Relaxed structures: amorphous Si75Al17Zr8 oxide

A learned potential made each cell by melting and quenching, and DFT then relaxed it at 0 K.

A cell of the glass, with its volume free (Al6O67Si26Zr3), relaxed in r2SCAN+rVV10:
102
Lattice="11.3206 0 0 0 11.3206 0 0 0 11.3206" pbc="T T T"
O 4.754 0.816 0.062
Si 5.072 5.285 0.199
Si 9.895 6.902 0.347
O 6.122 4.079 0.425
O 8.307 6.49 0.37
O 1.625 1.05 0.538
O 8.256 2.66 0.796
O 7.703 9.616 0.796
Si 5.206 0.741 1.556
Si 7.022 3.386 1.568
O 4.758 5.955 1.698
Zr 2.594 4.891 1.783
O 10.544 6.669 1.783
O 1.072 3.639 1.881
Si 2.164 0.635 2
O 5.952 2.167 2.091
O 3.266 7.999 2.06
O 2.289 10.377 2.079
O 6.084 8.041 2.3
O 5.946 10.92 2.304
O 3.752 1.145 2.403
Si 4.7 7.326 2.537
Zr 7.369 9.478 2.704
O 0.637 8.55 2.845
Si 2.171 8.963 2.846
O 3.748 3.83 2.87
O 7.24 4.295 2.867
Si 10.526 7.756 3.015
O 9.243 8.743 2.971
O 1.222 1.302 3.115
Si 0.694 2.839 3.244
Al 4.643 2.485 3.344
O 1.97 5.917 3.508
O 10.486 2.977 3.666
O 4.464 7.064 4.157
O 10.489 6.833 4.298
O 2.758 9.125 4.36
O 1.549 3.47 4.49
Al 7.461 5.013 4.479
O 5.421 9.382 4.605
O 5.455 2.097 4.793
Si 1.837 5.024 4.81
O 7.629 10.609 4.807
O 7.228 6.696 5.03
Si 4.104 8.495 4.966
Si 9.736 2.912 5.13
O 9.113 1.474 5.23
O 8.769 4.186 5.22
O 5.985 4.516 5.503
Si 6.38 10.095 5.746
O 3.185 4.929 5.757
O 0.634 5.415 5.953
Al 10.754 6.942 5.964
Al 8.895 11.272 5.978
Si 5.819 3.003 6.065
O 10.837 3.037 6.374
O 10.265 10.311 6.38
Zr 5.067 6.232 6.517
Si 7.698 7.375 6.481
O 4.105 7.992 6.479
O 0.509 8.146 6.506
O 5.352 11.088 6.464
O 7.126 8.907 6.582
O 9.232 7.122 6.772
O 2.622 1.066 6.98
O 4.379 2.837 6.954
O 6.99 2.637 7.099
Si 0.313 4.204 7.1
Si 3.3 4.092 7.209
Si 11.278 9.44 7.273
O 7.953 0.234 7.44
Al 4.325 0.832 7.361
O 6.661 6.618 7.515
O 1.788 3.774 7.668
O 1.238 10.302 7.779
O 4.193 5.169 7.989
O 10.735 5.025 8.137
Si 2.016 0.276 8.242
Si 7.239 1.422 8.205
O 5.651 1.181 8.641
O 10.619 8.926 8.682
O 3.52 11.221 8.905
O 1.135 1.171 9.3
O 8.304 5.603 9.292
Si 9.829 5.077 9.482
O 7.998 1.823 9.591
O 7.611 8.125 9.818
Al 4.987 0.065 9.866
O 6.174 10.208 10.018
O 8.907 10.377 10.013
O 9.778 3.601 10.073
Si 10.306 9.555 10.116
Si 7.458 6.604 10.276
O 10.634 5.986 10.547
O 5.877 6.268 10.519
Si 7.553 9.604 10.51
Si 0.478 0.74 10.73
Si 9.063 2.326 10.717
O 0.207 10.477 10.662
O 10.356 1.406 11.073
O 10.158 8.423 11.249
O 3.541 4.837 11.262

A cell of the glass, with its volume free (Al6O65Si26Zr2), relaxed in r2SCAN+rVV10:
99
Lattice="11.2885 0 0 0 11.2885 0 0 0 11.2885" pbc="T T T"
O 6.782 1.441 0.083
O 9.286 2.956 0.053
O 7.602 9.838 0.106
Si 5.946 4.782 0.24
O 10.204 10.265 0.391
O 1.792 3.203 0.487
Si 9.011 9.178 0.549
Zr 6.056 11.052 0.564
Al 7.885 2.478 0.91
O 5.67 6.236 0.872
O 2.036 9.806 1.281
O 0.778 1.013 1.422
O 7.025 4.043 1.378
O 4.584 0.378 1.754
Si 1.408 2.459 1.839
O 8.736 8.729 2.129
O 6.034 8.488 2.162
Si 5.758 6.867 2.34
O 8.209 1.96 2.519
O 7.143 10.826 2.57
O 2.783 2.215 2.67
Al 7.931 4.835 2.72
O 0.332 3.227 2.757
Si 7.361 9.185 2.843
Si 3.731 0.956 2.988
Si 1.947 9.82 2.953
O 7.019 6.205 3.115
O 4.383 6.591 3.125
Si 8.081 0.671 3.434
O 9.425 4.517 3.392
O 2.634 8.453 3.444
O 0.413 9.892 3.412
O 2.804 11.038 3.552
O 9.446 11.192 3.705
Si 10.84 3.95 3.966
O 4.771 1.459 4.105
Si 3.575 7.431 4.256
O 7.202 8.976 4.421
O 0.502 5.119 4.54
Si 10.701 10.547 4.53
O 7.283 1.017 4.792
O 4.715 8.17 5.147
O 0.218 0.51 5.205
O 10.545 2.94 5.206
O 2.677 6.478 5.169
Si 5.729 0.903 5.254
Si 5.977 9.11 5.493
O 10.165 9.523 5.614
O 5.435 10.629 5.565
Si 1.198 6.015 5.691
Si 10.935 1.685 6.147
O 0.287 7.218 6.095
O 5.444 1.804 6.534
O 4.069 4.22 6.725
O 9.564 1.178 6.863
Al 10.959 8.622 6.873
O 6.633 8.694 6.888
O 1.524 5.063 7.017
O 0.782 2.074 7.261
O 0.973 9.679 7.427
Si 2.855 4.539 7.702
O 6.933 5.383 7.717
Al 5.357 4.712 7.823
O 8.498 10.318 8.038
Si 8.71 0.633 8.119
Si 5.746 1.819 8.12
O 7.22 1.201 8.242
Si 7.267 9.276 8.246
O 3.507 9.811 8.226
O 10.265 8.162 8.404
Si 2.011 9.194 8.492
O 2.158 7.57 8.578
O 5.584 3.265 8.729
O 3.848 5.638 8.66
Si 1.04 2.372 8.833
O 8.558 3.495 8.824
O 4.635 0.874 8.855
O 2.412 3.411 8.914
Si 7.879 4.964 8.964
O 6.071 10.032 9.022
O 7.726 8.028 9.115
Si 4.578 10.586 9.118
O 9.156 5.906 9.249
O 9.541 1.132 9.444
O 11.115 3.257 9.422
Si 9.245 7.507 9.414
O 1.24 1.059 9.739
Si 2.957 6.701 9.692
Si 9.623 2.753 9.797
O 1.709 9.626 10.081
O 6.916 4.996 10.283
O 2.149 5.617 10.518
O 3.692 7.727 10.692
O 4.289 10.383 10.74
Al 2.864 4.067 10.807
O 9.47 7.871 10.995
Al 3.027 9.221 11.229
Zr 0.608 11.099 11.214
O 4.555 4.048 11.261

A cell of the glass, with its volume free (Al6O67Si26Zr3), relaxed in r2SCAN+rVV10:
102
Lattice="11.1592 0 0 0 11.1592 0 0 0 11.1592" pbc="T T T"
O 5.316 9.272 0.198
Al 9.278 4.275 0.429
O 9.02 7.517 0.737
Si 10.218 8.579 0.742
O 2.245 5.999 0.76
Si 7.625 6.737 0.851
O 0.513 8.023 1.044
Al 6.896 0.877 1.124
O 8.041 5.227 1.188
Zr 1.241 4.098 1.349
O 10.441 3.147 1.361
O 8.706 1.061 1.555
Si 5.906 9.086 1.689
O 6.628 7.636 1.809
O 9.891 9.73 1.797
O 7.064 10.294 1.783
Al 1.531 7.076 2.039
O 6.332 1.94 2.274
Si 9.748 2.059 2.379
Al 8.671 10.623 2.537
O 0.683 5.655 2.682
O 4.776 9.387 2.799
O 2.164 3.188 2.878
O 10.837 1.112 3.1
O 2.626 7.893 3.055
O 8.972 3.05 3.397
O 2.269 10.429 3.52
O 5.782 4.026 3.613
Si 3.366 9.195 3.612
Si 5.796 2.409 3.671
O 4.267 1.847 3.832
O 9.786 6.069 3.826
O 8.314 0.005 4.099
Si 2.961 2.705 4.213
O 7.125 6.24 4.223
Si 0.245 5.67 4.39
Zr 0.642 11.079 4.417
Si 5.904 5.269 4.617
O 1.908 5.567 4.69
O 4.503 6.078 4.665
O 11.032 4.051 4.829
O 10.515 9.704 4.768
Si 9.525 3.439 4.906
Si 8.598 6.116 4.896
O 6.663 1.883 4.951
O 1.999 1.734 5.185
O 3.805 9.163 5.21
Si 7.975 0.995 5.296
O 3.477 3.749 5.345
Si 3.254 5.37 5.448
O 0.186 6.895 5.509
O 9.273 1.981 5.62
O 8.641 4.603 5.61
Al 11.103 8.51 5.919
O 8.726 7.252 6.029
O 6.124 4.655 6.102
O 1.393 9.562 6.119
Si 2.967 9.693 6.485
O 7.707 0.097 6.632
O 3.174 0.137 6.826
Si 2.18 1.408 6.819
O 0.588 0.95 6.957
O 3.341 5.833 7.009
Si 6.599 4.451 7.604
Al 9.087 7.103 7.698
O 10.448 8.445 7.675
O 3.304 8.92 7.868
O 2.52 2.447 8.02
O 7.34 3.093 7.988
O 7.427 5.812 8.1
O 9.71 2.256 8.213
Si 10.819 1.125 8.294
Si 4.257 5.789 8.33
O 5.219 4.494 8.449
Zr 7.746 10.448 8.364
O 5.231 7.116 8.471
O 7.842 8.203 8.53
O 10.092 10.816 8.482
O 9.894 5.895 8.601
O 0.742 4.154 8.759
Si 10.859 9.409 8.944
Si 6.752 7.041 8.999
O 5.939 10.173 8.986
Si 8.339 2.43 9.08
O 1.232 9.78 9.123
Si 1.581 2.887 9.339
Si 2.78 9.365 9.344
Si 11.139 5.423 9.436
O 7.911 0.909 9.479
O 0.645 1.537 9.505
O 3.368 5.662 9.649
O 0.996 6.687 9.584
O 3.565 10.638 9.943
O 10.138 9.077 10.32
O 8.524 3.298 10.394
Si 2.38 6.647 10.421
O 2.925 8.16 10.411
Si 5.139 10.551 10.352
O 6.857 6.768 10.56
O 2.05 3.262 10.841
O 5.722 0.698 11.047
O 10.782 5.012 10.987

A cell of the glass, with its volume free (Al6O67Si26Zr3), relaxed in r2SCAN+rVV10:
102
Lattice="11.5099 0 0 0 11.5099 0 0 0 11.5099" pbc="T T T"
O 8.982 7.536 0.098
O 9.113 0.959 0.191
O 9.92 3.636 0.267
O 11.165 5.892 0.274
O 0.066 8.423 0.307
Si 3.847 0.687 0.619
O 3.569 2.283 0.811
O 1.078 3.68 0.806
Si 2.72 3.685 0.803
O 6.688 9.46 0.799
O 11.403 11.008 0.751
Si 11.128 4.427 0.975
O 6.927 2.991 1.12
Si 0.387 9.579 1.404
O 1.99 9.543 1.698
O 3.144 4.486 2.136
O 3.743 11.463 2.053
O 4.964 6.4 2.428
O 4.519 8.977 2.51
O 10.757 4.58 2.565
Si 3.264 10.008 2.576
Si 6.969 3.382 2.696
O 8.051 4.603 2.798
O 11.121 9.301 2.787
Si 4.346 5.023 3.05
O 9.03 11.298 3.088
O 5.516 3.927 3.185
Si 5.377 7.78 3.172
O 7.009 7.871 3.211
Si 9.469 4.974 3.456
O 7.467 2.21 3.633
O 9.376 6.595 3.597
Al 9.891 10.012 3.721
O 2.864 10.139 4.129
Al 8.51 0.988 4.2
Si 8.183 7.467 4.235
O 3.716 5.411 4.505
O 8.936 8.837 4.722
O 5.014 7.672 4.761
O 9.581 4.34 4.945
O 1.02 0.328 4.997
O 10.045 1.547 5.002
Si 2.267 10.865 5.417
O 7.655 0.159 5.498
O 10.423 10.5 5.483
Si 11.061 0.52 5.632
Si 4.212 6.532 5.575
O 7.677 6.784 5.634
O 3.331 0.327 6.129
O 2.985 7.279 6.289
Al 9.462 9.331 6.41
O 1.759 9.666 6.414
Si 9.511 3.929 6.488
O 5.127 5.761 6.672
O 8.301 2.897 6.921
O 4.939 3.143 7.016
O 9.707 7.617 7.012
Si 7.472 11.309 7.008
O 10.955 3.489 7.096
Si 8.333 6.614 7.11
Si 2.101 8.262 7.172
O 7.901 9.705 7.238
O 11.266 0.699 7.273
Zr 4.561 1.226 7.338
O 9.024 5.216 7.379
O 0.709 7.449 7.407
O 5.975 11.388 7.56
Si 4.715 4.574 7.701
O 8.442 0.611 8.031
O 10.681 9.516 7.997
Si 10.896 7.879 8.17
O 5.102 8.489 8.23
O 3.185 4.881 8.316
O 7.534 7.234 8.321
Si 8.205 2.19 8.388
Al 6.775 8.791 8.393
Al 0.045 10.93 8.522
Zr 11.302 2.302 8.64
O 2.606 8.565 8.676
O 1.704 11.129 8.827
O 3.795 1.211 9.084
O 5.372 4.783 9.212
O 9.485 2.726 9.298
Si 4.029 8.307 9.413
O 7.079 2.392 9.5
O 1.483 2.184 9.614
O 10.676 7.286 9.609
Si 2.36 0.791 9.704
O 10.846 0.391 9.801
Si 3.884 5.265 9.784
O 6.905 9.626 9.95
O 3.925 6.841 10.102
O 4.383 9.318 10.646
O 9.41 10.02 10.871
O 3.234 4.494 11.011
Si 5.741 10.07 11.146
O 2.603 0.234 11.193
Zr 8.273 2.642 11.248
Si 10.182 11.359 11.233
Si 10.545 7.297 11.275
Al 8.102 9.027 11.351
O 5.255 0.107 11.454
